Relaxed point defects in Zr3C2 (R-3m)

Each is one defect in a periodic cell, named by the atoms that it adds and removes. Nearby atoms may have rearranged, and its site needn't be the most stable one. Unless it was free, the lattice is the bulk crystal's, which may come from another functional.

Na in place of one Zr atom (C24NaZr35, net moment 0.4 μB), relaxed in r2SCAN:
60
Lattice="5.0058 -8.6703 0 -3.3372 15.4139 8.152 -16.6861 25.0476 16.304" pbc="T T T"
Zr 3.342 -5.78 0.005
Zr 1.671 -2.886 0.005
Na 0.005 0.003 5.376
Zr -1.635 2.907 5.575
Zr 1.637 2.903 5.575
Zr -3.306 5.801 5.575
Zr 0.017 5.79 5.562
Zr -1.673 8.636 5.575
C -1.653 4.826 6.75
C 1.677 4.83 6.747
C 0.016 7.707 6.747
C -1.696 10.581 6.736
C -3.244 7.658 6.79
C -5.001 10.702 6.79
Zr -5.004 6.768 8.126
Zr -6.652 9.623 8.126
Zr -3.355 9.623 8.131
Zr -1.65 6.735 8.177
Zr -8.337 12.527 8.163
Zr -5.004 12.544 8.177
C -5 8.674 9.533
C -1.667 8.674 9.573
C -6.673 11.562 9.569
C -3.334 11.56 9.573
C -8.341 14.451 9.569
C -5 14.454 9.57
Zr -3.323 13.481 10.739
Zr -5.003 16.393 10.739
Zr -5.01 10.598 10.755
Zr -1.664 10.6 10.754
Zr -6.673 13.488 10.774
Zr -8.344 16.374 10.755
Zr -10.003 15.417 13.702
Zr -6.668 15.38 13.724
Zr -11.673 18.31 13.702
Zr -8.325 18.314 13.709
Zr -13.37 21.182 13.71
Zr -10.038 21.217 13.724
C -9.996 17.35 14.886
C -6.648 17.333 14.883
C -11.694 20.227 14.894
C -8.336 20.258 14.883
C -13.359 23.111 14.894
C -10.097 23.071 14.937
Zr -11.668 16.384 16.302
Zr -10.008 19.276 16.304
Zr -11.695 22.149 16.325
Zr -13.34 25.046 16.304
C -13.35 21.193 17.718
C -10.007 21.198 17.713
C -15.008 24.086 17.709
C -11.674 24.086 17.713
C -16.68 26.982 17.709
C -13.34 26.979 17.705
Zr -13.345 23.124 18.913
Zr -10.004 23.125 18.903
Zr -15.001 26.02 18.875
Zr -11.673 26.003 18.9
Zr -16.681 28.903 18.913
Zr -13.353 28.911 18.9

Na in place of one C atom (C23NaZr36, net moment 4.6 μB), relaxed in r2SCAN:
60
Lattice="5.0058 -8.6703 0 -3.3372 15.4139 8.152 -16.6861 25.0476 16.304" pbc="T T T"
Zr -1.67 2.901 5.518
Zr 1.664 2.918 5.508
Zr -3.328 5.773 5.518
Zr -0.024 5.766 5.548
Zr -1.646 8.653 5.508
Zr -4.987 8.681 5.572
C -1.68 4.81 6.733
C 1.676 4.819 6.725
C -3.325 7.709 6.734
C 0.005 7.712 6.725
C -4.998 10.606 6.734
C -1.67 10.596 6.716
Zr -1.669 6.748 8.146
Zr -3.235 9.692 8.079
Zr -5.003 12.521 8.146
Zr -8.331 12.53 8.156
C -1.641 8.67 9.547
C -3.324 11.584 9.547
C -4.984 14.463 9.533
C -6.665 11.555 9.556
C -8.343 14.462 9.556
Na -5.061 8.639 10.067
Zr -1.695 10.582 10.736
Zr -6.641 13.506 10.75
Zr -3.318 13.519 10.732
Zr -4.969 16.378 10.732
Zr -4.986 10.976 10.987
Zr -8.005 16.204 10.987
Zr -10.006 15.406 13.666
Zr -6.66 15.398 13.677
Zr -11.685 18.313 13.666
Zr -8.323 18.316 13.672
Zr -13.341 21.199 13.671
Zr -10.018 21.215 13.677
C -10.009 17.342 14.842
C -6.663 17.342 14.891
C -11.676 20.232 14.878
C -8.336 20.24 14.891
C -13.345 23.124 14.877
C -9.994 23.131 14.902
Zr -8.336 22.045 16.231
Zr -10.106 25.11 16.231
Zr -11.677 16.379 16.276
Zr -13.336 19.273 16.283
Zr -10.01 19.267 16.288
Zr -15.006 22.165 16.283
Zr -11.674 22.161 16.3
Zr -13.348 25.049 16.288
C -13.36 21.188 17.692
C -10.022 21.185 17.705
C -15.017 24.107 17.684
C -11.693 24.08 17.705
C -16.666 26.963 17.684
C -13.341 26.979 17.703
Zr -13.373 23.109 18.889
Zr -14.996 26.023 18.878
Zr -11.656 25.997 18.897
Zr -16.709 28.886 18.889
Zr -13.349 28.929 18.897
Zr -15.387 31.577 19.17
